Relaxed structures from a DFT study of NO2 adsorbed on hydroxylated α-Al2O3(0001), with 15.3 bridging OH per nm²

They can include metastable forms and reference structures, such as a clean host or a free molecule. Learned potentials proposed many of the starting structures, and made any amorphous part.

The free adsorbate (NO2, net moment 1 μB), relaxed in r2SCAN+rVV10:
3
NO2
O 1.102 -0.107 0.069
N -0.014 0.124 -0.284
O -1.088 -0.017 0.215

A slab (Al49H21NO86, net moment 1 μB), relaxed in r2SCAN+rVV10 with the first 35 atoms held:
157
Lattice="12.5758 0 0 -6.2879 10.891 0 0 0 24" pbc="T T F"
Al 0.001 0 5
Al 8.085 1.556 5
Al 3.594 3.112 5
Al -0.897 4.668 5
Al 7.187 6.224 5
Al 2.696 7.78 5
Al -1.796 9.335 5
O 11.002 0.59 5.137
O 1.299 1.069 5.137
O 3.871 1.453 5.137
O 6.511 2.146 5.137
O 9.383 2.625 5.137
O -0.621 3.009 5.137
O 2.019 3.702 5.137
O 4.892 4.181 5.137
O 7.464 4.565 5.137
O -2.472 5.258 5.137
O 0.401 5.737 5.137
O 2.972 6.121 5.137
O 5.612 6.814 5.137
O -4.091 7.293 5.137
O -1.519 7.677 5.137
O 1.121 8.369 5.137
O 3.994 8.848 5.137
O 6.565 9.233 5.137
O -3.37 9.925 5.137
O -0.498 10.404 5.137
O 2.074 10.789 5.137
Al 5.391 1.038 6.002
Al 0.899 2.594 6.002
Al 8.984 4.149 6.002
Al 4.492 5.705 6.002
Al 0.001 7.261 6.002
Al -4.49 8.817 6.002
Al 3.594 10.373 6.002
Al 2.695 0.52 6.28
Al 10.78 2.075 6.281
Al 6.289 3.631 6.281
Al 1.797 5.187 6.281
Al -2.694 6.742 6.281
Al 5.39 8.298 6.281
Al 0.899 9.854 6.28
O 4.275 0.066 7.281
O 6.789 0.559 7.278
O 9.598 0.933 7.279
O -0.216 1.622 7.28
O 2.298 2.115 7.278
O 5.106 2.489 7.28
O 7.868 3.177 7.281
O 10.382 3.671 7.278
O 0.615 4.045 7.279
O 3.377 4.733 7.28
O 5.891 5.227 7.279
O 8.699 5.601 7.279
O -1.114 6.289 7.28
O 1.399 6.783 7.278
O 4.208 7.156 7.279
O 6.971 7.845 7.281
O -3.092 8.339 7.278
O -0.283 8.712 7.278
O 2.479 9.4 7.28
O 4.992 9.894 7.278
O -4.774 10.268 7.279
Al -1.795 9.334 8.146
Al 0.001 -0.001 8.15
Al 8.086 1.554 8.152
Al 3.594 3.111 8.152
Al -0.897 4.667 8.151
Al 7.188 6.222 8.152
Al 2.697 7.778 8.152
Al 5.388 1.039 8.611
Al 0.896 2.596 8.611
Al 8.98 4.15 8.612
Al 4.49 5.706 8.613
Al -0.001 7.261 8.611
Al -4.494 8.818 8.612
Al 3.591 10.373 8.612
O 8.36 0.121 9.464
O 11.186 0.478 9.467
O 1.111 0.964 9.463
O 3.868 1.676 9.465
O 6.693 2.033 9.47
O 9.196 2.52 9.466
O -0.623 3.233 9.463
O 2.204 3.591 9.466
O 4.706 4.075 9.467
O 7.462 4.789 9.465
O -2.289 5.146 9.468
O 0.214 5.632 9.466
O 2.971 6.344 9.464
O 5.797 6.702 9.469
O 8.299 7.189 9.468
O -1.523 7.898 9.459
O 1.306 8.257 9.467
O 3.808 8.743 9.466
O 6.564 9.456 9.465
O -3.187 9.814 9.472
O -0.683 10.298 9.463
Al 2.689 0.521 10.386
Al 10.78 2.073 10.387
Al 6.29 3.629 10.388
Al 1.798 5.185 10.388
Al -2.695 6.74 10.389
Al 5.391 8.297 10.389
Al 0.903 9.851 10.39
Al 12.554 0.019 10.72
Al 8.063 1.575 10.724
Al 3.572 3.132 10.724
Al -0.921 4.688 10.722
Al 7.164 6.245 10.724
Al 2.674 7.799 10.723
Al -1.81 9.345 10.71
O 6.936 0.443 11.611
H 4.843 0.616 11.618
O 9.605 1.099 11.567
O -0.422 1.542 11.625
O 2.439 2.002 11.598
H 0.329 2.159 11.643
O 5.113 2.652 11.57
O 7.662 3.097 11.629
O -2.046 3.555 11.608
O 0.62 4.212 11.569
O 3.17 4.652 11.63
O 6.04 5.11 11.611
O 8.706 5.772 11.571
O -1.321 6.21 11.626
O 1.548 6.667 11.608
H -0.567 6.824 11.648
O 4.215 7.322 11.568
O 6.763 7.766 11.629
O -2.935 8.23 11.617
O -0.273 8.878 11.561
O 2.275 9.321 11.627
O 5.142 9.779 11.61
H 3.029 9.935 11.649
O -4.768 10.444 11.577
O -2.195 10.885 11.605
H 8.416 3.711 11.652
H 3.922 5.268 11.653
H 7.515 8.381 11.658
H 7.322 0.152 12.44
H -1.656 3.273 12.439
H 6.434 4.827 12.439
H 1.935 6.387 12.441
H -2.531 7.938 12.439
H 5.534 9.498 12.44
H 9.775 1.349 12.474
H 2.751 1.756 12.472
H 5.276 2.913 12.476
H 0.785 4.471 12.475
H 8.871 6.033 12.476
H 4.383 7.578 12.474
H -0.128 9.106 12.479
H -4.645 10.737 12.481
N -2.265 10.666 14.072
O 2.924 0.187 14.318
O -1.732 9.619 14.283

A slab (Al49H21NO86, net moment 1 μB), relaxed in r2SCAN+rVV10 with the first 35 atoms held:
157
Lattice="12.5758 0 0 -6.2879 10.891 0 0 0 24" pbc="T T F"
Al 0.001 0 5
Al 8.085 1.556 5
Al 3.594 3.112 5
Al -0.897 4.668 5
Al 7.187 6.224 5
Al 2.696 7.78 5
Al -1.796 9.335 5
O 11.002 0.59 5.137
O 1.299 1.069 5.137
O 3.871 1.453 5.137
O 6.511 2.146 5.137
O 9.383 2.625 5.137
O -0.621 3.009 5.137
O 2.019 3.702 5.137
O 4.892 4.181 5.137
O 7.464 4.565 5.137
O -2.472 5.258 5.137
O 0.401 5.737 5.137
O 2.972 6.121 5.137
O 5.612 6.814 5.137
O -4.091 7.293 5.137
O -1.519 7.677 5.137
O 1.121 8.369 5.137
O 3.994 8.848 5.137
O 6.565 9.233 5.137
O -3.37 9.925 5.137
O -0.498 10.404 5.137
O 2.074 10.789 5.137
Al 5.391 1.038 6.002
Al 0.899 2.594 6.002
Al 8.984 4.149 6.002
Al 4.492 5.705 6.002
Al 0.001 7.261 6.002
Al -4.49 8.817 6.002
Al 3.594 10.373 6.002
Al 2.696 0.519 6.281
Al 10.78 2.075 6.281
Al 6.289 3.631 6.281
Al 1.797 5.187 6.281
Al -2.694 6.743 6.281
Al 5.39 8.299 6.281
Al 0.899 9.854 6.281
O 4.275 0.065 7.281
O 6.789 0.559 7.278
O 9.598 0.933 7.279
O -0.216 1.622 7.28
O 2.298 2.115 7.278
O 5.106 2.489 7.279
O 7.869 3.177 7.28
O 10.382 3.671 7.278
O 0.615 4.045 7.279
O 3.377 4.733 7.281
O 5.89 5.227 7.278
O 8.7 5.6 7.278
O -1.114 6.289 7.281
O 1.399 6.782 7.278
O 4.208 7.156 7.28
O 6.969 7.845 7.28
O -3.092 8.339 7.278
O -0.284 8.712 7.279
O 2.479 9.401 7.28
O 4.992 9.894 7.278
O -4.775 10.268 7.279
Al 7.188 6.222 8.146
Al 0.001 0 8.151
Al 8.086 1.554 8.151
Al 3.595 3.11 8.152
Al -0.896 4.666 8.152
Al 2.695 7.778 8.151
Al -1.795 9.334 8.152
Al 5.387 1.037 8.612
Al 0.896 2.594 8.613
Al 8.982 4.149 8.611
Al 4.488 5.706 8.612
Al -0.003 7.262 8.613
Al -4.493 8.818 8.611
Al 3.591 10.375 8.611
O 8.36 0.121 9.463
O 11.187 0.479 9.466
O 1.113 0.964 9.467
O 3.869 1.677 9.464
O 6.694 2.034 9.468
O 9.196 2.52 9.466
O -0.622 3.232 9.464
O 2.204 3.59 9.469
O 4.706 4.077 9.467
O 7.461 4.787 9.46
O -2.288 5.145 9.468
O 0.215 5.632 9.466
O 2.972 6.344 9.466
O 5.795 6.701 9.472
O 8.3 7.185 9.462
O -1.522 7.9 9.464
O 1.305 8.257 9.467
O 3.806 8.744 9.464
O 6.563 9.455 9.465
O -3.188 9.813 9.469
O -0.685 10.299 9.466
Al 2.697 0.518 10.388
Al 10.781 2.074 10.388
Al 6.288 3.628 10.385
Al 1.798 5.186 10.389
Al -2.692 6.74 10.391
Al 5.385 8.3 10.386
Al 0.899 9.852 10.387
Al 12.555 0.021 10.723
Al 8.062 1.575 10.722
Al 3.571 3.133 10.723
Al -0.919 4.688 10.723
Al 7.171 6.234 10.71
Al 2.674 7.799 10.723
Al -1.818 9.354 10.724
O 6.936 0.444 11.609
O 9.603 1.101 11.568
O -0.424 1.541 11.629
O 2.447 1.999 11.61
O 5.114 2.659 11.569
O 7.662 3.099 11.626
O -2.046 3.556 11.608
H 8.419 3.71 11.647
O 0.621 4.211 11.569
O 3.171 4.654 11.63
O 6.049 5.114 11.618
O 8.706 5.769 11.568
O -1.321 6.21 11.627
O 1.55 6.667 11.611
O 4.217 7.333 11.579
O 6.786 7.774 11.604
O -2.949 8.225 11.607
H 7.54 8.392 11.619
O -0.277 8.877 11.567
O 2.272 9.322 11.626
O 5.134 9.782 11.598
H 3.024 9.938 11.644
O -4.769 10.433 11.571
O -2.219 10.876 11.628
H 4.823 0.598 11.651
H 0.328 2.158 11.653
H 3.922 5.27 11.658
H -0.569 6.826 11.651
H 7.327 0.16 12.438
H 2.841 1.715 12.439
H -1.66 3.277 12.441
H 6.469 4.806 12.425
H 1.941 6.386 12.441
H -2.582 7.944 12.449
H 9.769 1.357 12.475
H 5.278 2.918 12.474
H 0.788 4.468 12.475
H 8.856 6.018 12.48
H 4.348 7.623 12.483
H -0.108 9.125 12.475
H 5.457 9.533 12.467
H -4.605 10.696 12.476
N 6.569 7.249 14.029
O 5.726 8.04 14.345
O 7.705 7.103 14.364

A slab (Al49H21NO86, net moment 1 μB), relaxed in r2SCAN+rVV10 with the first 35 atoms held:
157
Lattice="12.5758 0 0 -6.2879 10.891 0 0 0 24" pbc="T T F"
Al 0 0 5
Al 8.09 1.56 5
Al 3.59 3.11 5
Al -0.9 4.67 5
Al 7.19 6.22 5
Al 2.7 7.78 5
Al -1.8 9.34 5
O 11 0.59 5.14
O 1.3 1.07 5.14
O 3.87 1.45 5.14
O 6.51 2.15 5.14
O 9.38 2.62 5.14
O -0.62 3.01 5.14
O 2.02 3.7 5.14
O 4.89 4.18 5.14
O 7.46 4.57 5.14
O -2.47 5.26 5.14
O 0.4 5.74 5.14
O 2.97 6.12 5.14
O 5.61 6.81 5.14
O -4.09 7.29 5.14
O -1.52 7.68 5.14
O 1.12 8.37 5.14
O 3.99 8.85 5.14
O 6.56 9.23 5.14
O -3.37 9.93 5.14
O -0.5 10.4 5.14
O 2.07 10.79 5.14
Al 5.39 1.04 6
Al 0.9 2.59 6
Al 8.98 4.15 6
Al 4.49 5.7 6
Al 0 7.26 6
Al -4.49 8.82 6
Al 3.59 10.37 6
Al 2.696 0.52 6.289
Al 10.78 2.074 6.285
Al 6.286 3.631 6.286
Al 1.795 5.186 6.286
Al -2.693 6.744 6.285
Al 5.388 8.296 6.285
Al 0.896 9.853 6.284
O 4.274 0.065 7.283
O 6.786 0.559 7.279
O 9.596 0.932 7.28
O -0.216 1.62 7.281
O 2.297 2.114 7.28
O 5.104 2.489 7.281
O 7.867 3.177 7.28
O 10.38 3.67 7.278
O 0.614 4.043 7.28
O 3.376 4.732 7.283
O 5.888 5.226 7.28
O 8.698 5.6 7.278
O -1.116 6.288 7.282
O 1.398 6.781 7.28
O 4.206 7.155 7.28
O 6.969 7.845 7.282
O -3.094 8.34 7.279
O -0.284 8.711 7.282
O 2.477 9.401 7.281
O 4.99 9.893 7.279
O -4.777 10.268 7.28
Al 7.186 6.222 8.147
Al 8.084 1.554 8.152
Al 3.593 3.11 8.155
Al -0.897 4.665 8.152
Al 2.694 7.778 8.151
Al -1.795 9.333 8.154
Al 6.286 10.889 8.153
Al 5.386 1.037 8.613
Al 0.895 2.594 8.613
Al 8.981 4.149 8.611
Al 4.487 5.706 8.613
Al -0.004 7.261 8.612
Al -4.495 8.817 8.611
Al 3.589 10.374 8.611
O 8.358 0.121 9.464
O 11.185 0.478 9.467
O 1.111 0.963 9.468
O 3.868 1.677 9.466
O 6.692 2.034 9.469
O 9.195 2.52 9.466
O -0.624 3.231 9.464
O 2.202 3.589 9.47
O 4.705 4.077 9.469
O 7.459 4.786 9.46
O -2.289 5.144 9.467
O 0.213 5.631 9.467
O 2.97 6.344 9.466
O 5.794 6.702 9.472
O 8.299 7.185 9.464
O -1.523 7.899 9.466
O 1.303 8.256 9.468
O 3.804 8.743 9.464
O 6.561 9.454 9.466
O -3.189 9.812 9.471
O -0.686 10.299 9.468
Al 2.696 0.517 10.39
Al 10.779 2.073 10.389
Al 6.287 3.628 10.39
Al 1.797 5.185 10.39
Al -2.692 6.739 10.391
Al 5.382 8.3 10.386
Al 0.898 9.852 10.389
Al 12.553 0.02 10.725
Al 8.06 1.576 10.723
Al 3.57 3.132 10.726
Al -0.921 4.687 10.723
Al 7.171 6.232 10.71
Al 2.671 7.798 10.722
Al -1.82 9.354 10.726
O 6.935 0.443 11.61
O 9.601 1.1 11.569
O -0.425 1.54 11.63
O 2.445 1.998 11.612
O 5.111 2.659 11.572
O 7.66 3.098 11.627
O -2.047 3.555 11.609
H 8.415 3.712 11.648
O 0.62 4.21 11.569
O 3.169 4.653 11.631
O 6.046 5.117 11.618
O 8.708 5.765 11.562
O -1.32 6.209 11.628
O 1.547 6.667 11.611
O 4.214 7.332 11.577
O 6.786 7.772 11.606
O -2.947 8.222 11.612
H 7.536 8.394 11.62
O -0.278 8.877 11.569
O 2.271 9.321 11.627
O 5.132 9.78 11.599
H 3.023 9.937 11.644
O -4.77 10.431 11.571
O -2.221 10.876 11.63
H 4.821 0.598 11.653
H 0.327 2.156 11.653
H 3.92 5.269 11.659
H -0.567 6.823 11.65
H 7.326 0.161 12.44
H 2.84 1.715 12.44
H -1.659 3.275 12.441
H 6.45 4.825 12.439
H 1.94 6.385 12.441
H -2.562 7.93 12.442
H 9.766 1.359 12.475
H 5.278 2.92 12.477
H 0.788 4.465 12.475
H 8.855 5.992 12.48
H 4.337 7.623 12.482
H -0.108 9.127 12.476
H 5.446 9.533 12.472
H -4.606 10.692 12.477
N 6.708 7.541 14.072
O 7.248 6.496 14.278
O 5.606 7.944 14.316
